Relaxed structures from a DFT study of the aqueous cleavage of the Si-N bond of Si(NH2)3-NHSiH3 (a cluster model of silicon nitride) by water (helped by ethylenediamine); 3 further explicit waters

They can include metastable forms and fragments. Learned potentials proposed many of the starting structures.

The reactants' complex (2 C, 26 H, 6 N, 4 O and 2 Si atoms, singlet), relaxed in B3LYP-D4 in a continuum of water:
40
pbc="F F F"
N 0.353 -0.427 1.818
Si -1.146 0.351 1.56
N -0.851 1.982 2.065
N -2.288 -0.677 2.36
N -1.8 0.528 -0.035
Si -3.014 -0.341 -0.909
O 3.225 1.237 1.524
N 0.653 -1.167 -1.581
C 1.934 -0.451 -1.615
C 1.984 0.755 -2.551
N 1.022 1.801 -2.17
O -1.94 -3.347 1.276
O 1.339 2.833 0.376
O 0.615 -3.262 0.134
H 0.448 -1.421 1.626
H 1.227 0.06 1.627
H -1.606 2.656 1.941
H -0.428 2.121 2.983
H -2.074 -0.928 3.325
H -3.279 -0.443 2.292
H -1.463 1.358 -0.526
H -3.445 0.507 -2.05
H -2.521 -1.632 -1.456
H -4.19 -0.645 -0.055
H 2.563 1.851 1.111
H 3.432 1.638 2.381
H 0.355 -1.422 -2.525
H -0.081 -0.576 -1.182
H 2.721 -1.158 -1.922
H 2.168 -0.133 -0.587
H 2.996 1.189 -2.507
H 1.824 0.409 -3.591
H 1.122 2.605 -2.792
H 0.064 1.469 -2.309
H -2.082 -2.439 1.634
H -1.046 -3.316 0.864
H 0.548 2.584 0.914
H 1.191 2.434 -0.535
H 0.652 -2.512 -0.551
H 0.818 -4.072 -0.357

The products' complex (2 C, 26 H, 6 N, 4 O and 2 Si atoms, singlet), relaxed in B3LYP-D4 in a continuum of water:
40
pbc="F F F"
N 0.183 3.644 -0.609
Si -0.088 2.072 0.075
N -0.58 1.892 1.728
N -1.356 1.411 -0.84
N -3.309 -0.795 0.264
Si -3.429 -2.082 -0.876
O -1.164 -0.845 2.488
N 2.192 -0.58 1.552
C 2.462 -1.759 0.712
C 1.213 -2.253 -0.006
N 0.196 -2.73 0.943
O 2.334 0.726 -2.475
O 0.963 3.081 -3.324
O 1.412 1.395 -0.006
H 0.988 4.167 -0.264
H -0.621 4.269 -0.658
H 0.108 2.137 2.44
H -1.477 2.305 1.988
H -1.427 1.556 -1.843
H -1.966 0.659 -0.508
H -4.163 -0.306 0.532
H -4.116 -3.317 -0.396
H -2.053 -2.471 -1.275
H -4.178 -1.593 -2.061
H -0.911 0.059 2.182
H -0.631 -1.485 1.935
H 3.296 0.839 -2.472
H 1.523 -0.81 2.289
H 2.894 -2.59 1.3
H 3.211 -1.474 -0.044
H 1.522 -3.04 -0.718
H 0.774 -1.433 -0.598
H 0.576 -3.496 1.504
H -0.592 -3.127 0.429
H 2.047 0.947 -1.551
H 1.671 0.627 0.639
H 0.668 3.333 -2.413
H 1.48 2.263 -3.169
H -2.699 -0.907 1.081
H 3.048 -0.287 2.028

An intermediate (2 C, 26 H, 6 N, 4 O and 2 Si atoms, singlet), relaxed in B3LYP-D4 in a continuum of water:
40
pbc="F F F"
N -2.026 0.63 2.694
Si -0.343 0.704 1.381
N -1.476 1.403 0.227
N -0.365 -1.048 1.571
N 0.433 1.692 2.594
Si 1.923 2.529 2.381
O 3.122 -0.858 0.582
N -0.58 -2.021 -2.736
C 0.8 -1.83 -2.262
C 1.427 -0.572 -2.847
N 0.75 0.652 -2.396
O 1.015 0.774 0.325
O -2.567 -0.363 -1.711
O -2.66 -2.217 0.412
H -1.809 0.202 3.599
H -2.409 1.557 2.897
H -2.334 1.829 0.57
H -1.047 2.048 -0.435
H -0.571 -1.42 2.497
H 0.473 -1.511 1.223
H -0.025 1.852 3.488
H 2.138 3.338 3.615
H 1.932 3.477 1.235
H 3.114 1.651 2.233
H -2.786 0.077 2.288
H 2.339 -0.242 0.519
H -0.954 -2.897 -2.365
H -0.587 -2.124 -3.754
H 1.45 -2.687 -2.519
H 0.778 -1.757 -1.163
H 1.439 -0.659 -3.952
H 2.478 -0.524 -2.519
H 1.195 1.471 -2.813
H -0.22 0.662 -2.717
H 0.857 0.754 -0.668
H 3.693 -0.449 1.248
H -2.141 0.24 -1.046
H -1.819 -0.893 -2.114
H -2.805 -1.642 -0.371
H -1.831 -1.831 0.806

An intermediate (2 C, 26 H, 6 N, 4 O and 2 Si atoms, singlet), relaxed in B3LYP-D4 in a continuum of water:
40
pbc="F F F"
N -1.574 0.575 2.683
Si -0.37 0.033 1.439
N -0.916 1.212 0.249
N -0.962 -1.626 1.376
N 1.111 0.392 2.305
Si 2.72 -0.178 2.087
O -4.109 0.082 1.661
N -0.022 -1.465 -2.345
C 0.86 -0.805 -3.327
C 1.054 0.689 -3.058
N 1.909 0.963 -1.888
O 0.904 -0.614 -0.016
O -3.068 -1.621 -0.433
O 0.873 3.326 0.639
H -1.475 0.109 3.587
H -1.542 1.577 2.879
H -1.858 1.57 0.396
H -0.8 0.995 -0.737
H -1.467 -1.936 2.206
H -0.292 -2.347 1.116
H 0.955 0.848 3.203
H 3.493 0.246 3.289
H 3.416 0.394 0.904
H 2.84 -1.658 1.99
H -3.205 0.266 2.063
H -3.904 -0.502 0.902
H -0.053 -2.47 -2.525
H -0.982 -1.129 -2.453
H 0.471 -0.914 -4.354
H 1.84 -1.309 -3.301
H 0.072 1.158 -2.883
H 1.466 1.146 -3.975
H 2.877 0.704 -2.095
H 1.918 1.964 -1.685
H 1.373 0.104 -0.579
H 0.461 -1.102 -0.802
H -3.44 -2.516 -0.444
H -2.273 -1.678 0.179
H 0.209 2.595 0.478
H 1.491 2.922 1.268

An intermediate (2 C, 26 H, 6 N, 4 O and 2 Si atoms, singlet), relaxed in B3LYP-D4 in a continuum of water:
40
pbc="F F F"
N 0.908 -1.371 1.59
Si 0.549 -1.648 -0.216
N -1.168 -1.928 0.18
N 1.153 -0.014 -0.581
N 1.624 -3.046 -0.379
Si 2.481 -3.897 0.836
O 0.128 -1.741 -2.012
N -1.079 1.651 -0.945
C -0.832 3.104 -1.082
C -0.616 3.796 0.255
N 0.51 3.227 1.005
O -0.237 0.959 2.507
O -1.518 -0.046 -3.199
O -2.554 0.31 1.149
H 1.893 -1.227 1.819
H 0.566 -2.087 2.233
H -1.336 -2.406 1.065
H -1.721 -2.39 -0.539
H 1.557 0.106 -1.508
H 1.778 0.4 0.107
H 1.735 -3.424 -1.319
H 3.163 -5.056 0.192
H 3.538 -3.098 1.522
H 1.616 -4.443 1.92
H -0.18 -2.622 -2.265
H -1.394 1.221 -1.838
H -0.199 1.095 -0.696
H -1.789 1.417 -0.225
H -1.695 3.558 -1.589
H 0.048 3.228 -1.732
H -0.486 4.873 0.04
H -1.527 3.699 0.869
H 0.71 3.814 1.818
H 1.36 3.238 0.436
H 0.083 1.694 1.919
H 0.196 0.113 2.155
H -2.387 -0.472 -3.233
H -0.915 -0.714 -2.747
H -2.125 -0.493 0.733
H -1.838 0.619 1.756

An intermediate (2 C, 26 H, 6 N, 4 O and 2 Si atoms, singlet), relaxed in B3LYP-D4 in a continuum of water:
40
pbc="F F F"
N 0.345 -2.193 2.116
Si 0.39 -0.694 1.26
N 1.87 0.136 0.851
N 0.314 0.295 2.941
N 0.48 -1.693 -0.481
Si 1.703 -2.96 -0.786
O -2.375 2.149 2.043
N 0.565 0.463 -2.323
C -0.502 0.423 -3.334
C -1.715 -0.378 -2.875
N -2.272 0.14 -1.614
O -1.031 0.036 0.797
O 0.032 3.055 2.6
O 1.123 2.868 0.214
H 0.091 -3.074 1.68
H 0.181 -2.234 3.118
H 2.466 0.454 1.613
H 0.726 3.045 1.125
H 1.103 0.09 3.561
H 0.279 1.345 2.821
H 1.46 0.688 -2.76
H 1.296 -4.186 -0.069
H 1.759 -3.218 -2.244
H 3.011 -2.47 -0.308
H -0.53 0.049 3.467
H -2.022 1.348 1.596
H 1.401 1.927 0.298
H 0.391 1.207 -1.645
H -0.104 -0.055 -4.242
H -0.827 1.441 -3.624
H -2.46 -0.367 -3.691
H -1.429 -1.43 -2.715
H -2.551 1.118 -1.732
H -1.396 0.021 -0.145
H 2.466 -0.209 0.102
H -1.524 2.603 2.331
H -3.131 -0.365 -1.385
H 0.309 3.659 3.304
H 0.562 -0.936 -1.23
H -0.453 -2.096 -0.632

An intermediate (2 C, 26 H, 6 N, 4 O and 2 Si atoms, singlet), relaxed in B3LYP-D4 in a continuum of water:
40
pbc="F F F"
N -0.082 -2.35 -0.421
Si 0.721 -1.126 -1.407
N 2.293 -1.438 -2.069
N -0.089 -2.016 -3.044
N 1.542 -0.274 0.208
Si 1.896 1.445 -0.138
O -2.135 1.12 -0.366
N -0.466 -0.478 2.298
C -0.531 0.436 3.445
C -0.46 1.899 3.028
N -1.582 2.277 2.158
O -0.063 0.248 -1.726
O 0.405 1.488 -3.945
O -2.789 -1.563 -0.084
H -0.186 -3.271 -0.846
H 0.278 -2.489 0.521
H 3.147 -1.342 -1.529
H -1.852 -1.879 -0.187
H -1.11 -1.995 -2.98
H 0.155 -1.489 -3.887
H -0.426 -1.444 2.629
H 0.704 2.283 0.061
H 2.917 1.863 0.863
H 2.494 1.611 -1.475
H 0.181 -2.991 -3.212
H -1.298 0.816 -0.838
H -2.689 -0.583 -0.15
H -1.32 -0.413 1.742
H 0.325 0.224 4.106
H -1.447 0.28 4.049
H -0.415 2.514 3.946
H 0.477 2.079 2.477
H -2.462 2.205 2.676
H 0.24 0.994 -3.069
H 2.442 -2.025 -2.884
H -1.859 1.486 0.517
H -1.497 3.261 1.894
H 1.343 1.722 -3.922
H 2.365 -0.771 0.567
H 0.834 -0.315 0.996
